Relaxed surfaces of MgNiBi (F-43m)

Miller indices refer to the conventional cell with roughly a = 6.2 Å. A slab's termination, or an adsorbate's site, needn't be the most stable one. Unless it was free, the lattice is the bulk crystal's, which may come from another functional.

A (110) slab (4 Bi, 4 Mg and 4 Ni atoms), relaxed in RPBE:
12
Lattice="4.487 0 0 0 6.3455 0 0 0 21.1904" pbc="T T F"
Bi 0 0.023 7.112
Ni 2.243 1.499 7.406
Mg 0 3.1 7.355
Ni 0 4.838 9.414
Mg 2.243 0.021 9.489
Bi 2.243 3.211 9.48
Bi 0 0.039 11.711
Mg 0 3.194 11.701
Ni 2.243 1.665 11.776
Ni 0 4.671 13.784
Mg 2.243 6.272 13.835
Bi 2.243 3.196 14.078

A (110) slab with H added as an adsorbate (8 Bi, 1 H, 8 Mg and 8 Ni atoms), relaxed in RPBE with the first 12 atoms held:
25
Lattice="4.487 6.3455 0 -4.487 6.3455 0 0 0 21.1904" pbc="T T F"
Bi 0 0.023 5.862
Bi 0 6.368 5.862
Mg 0 3.1 6.105
Mg 0 9.445 6.105
Ni -2.243 7.844 6.156
Ni 2.243 7.844 6.156
Bi -2.243 3.211 8.23
Bi 2.243 3.211 8.23
Ni 0 4.838 8.164
Mg -2.243 6.367 8.239
Mg 2.243 6.367 8.239
Ni 0 11.183 8.164
Bi -0.008 0.046 10.381
Mg 0.004 3.192 10.456
Bi -0.004 6.407 10.487
Ni -2.239 7.996 10.519
Ni 2.244 8.005 10.522
Mg 0.003 9.585 10.514
Ni -0.011 4.698 12.526
Mg -2.361 6.34 12.662
Mg 2.333 6.355 12.66
Ni -0.023 11.191 12.68
Bi -2.266 3.223 12.783
Bi 2.275 3.241 12.775
H -4.28 6.155 13.514

A (110) slab with CH3 added as an adsorbate (8 Bi, 1 C, 3 H, 8 Mg and 8 Ni atoms), relaxed in RPBE with the first 12 atoms held:
28
Lattice="4.487 6.3455 0 -4.487 6.3455 0 0 0 21.1904" pbc="T T F"
Bi 0 0.023 5.862
Bi 0 6.368 5.862
Mg 0 3.1 6.105
Mg 0 9.445 6.105
Ni -2.243 7.844 6.156
Ni 2.243 7.844 6.156
Bi -2.243 3.211 8.23
Bi 2.243 3.211 8.23
Ni 0 4.838 8.164
Mg -2.243 6.367 8.239
Mg 2.243 6.367 8.239
Ni 0 11.183 8.164
Bi -0.015 0.036 10.43
Mg 0.009 3.18 10.423
Bi -0.021 6.41 10.444
Ni -2.237 8 10.53
Ni 2.245 8.016 10.501
Mg 0.012 9.616 10.552
Ni -0.019 4.672 12.477
Mg -2.306 6.28 12.619
Mg 2.199 6.329 12.567
Bi 2.293 3.265 12.748
Bi -2.23 3.177 12.764
Ni -0.021 11.25 12.805
C -3.883 6.077 14.376
H 0.156 0.733 14.476
H -2.848 6.168 14.786
H 0.121 11.762 15.118

A (110) slab (8 Bi, 8 Mg and 8 Ni atoms), relaxed in RPBE with the first 12 atoms held:
24
Lattice="4.487 6.3455 0 -4.487 6.3455 0 0 0 21.1904" pbc="T T F"
Bi 0 0.023 5.862
Bi 0 6.368 5.862
Mg 0 3.1 6.105
Mg 0 9.445 6.105
Ni -2.243 7.844 6.156
Ni 2.243 7.844 6.156
Bi -2.243 3.211 8.23
Bi 2.243 3.211 8.23
Ni 0 4.838 8.164
Mg -2.243 6.367 8.239
Mg 2.243 6.367 8.239
Ni 0 11.183 8.164
Mg 0.001 3.204 10.449
Mg -0.003 9.551 10.447
Bi -0.003 0.049 10.454
Bi -0.001 6.391 10.459
Ni -2.241 8.023 10.528
Ni 2.239 8.022 10.525
Ni -0.004 4.686 12.536
Ni -0.003 11.033 12.526
Mg -2.252 6.29 12.592
Mg 2.244 6.289 12.598
Bi -2.248 3.208 12.82
Bi 2.242 3.213 12.806
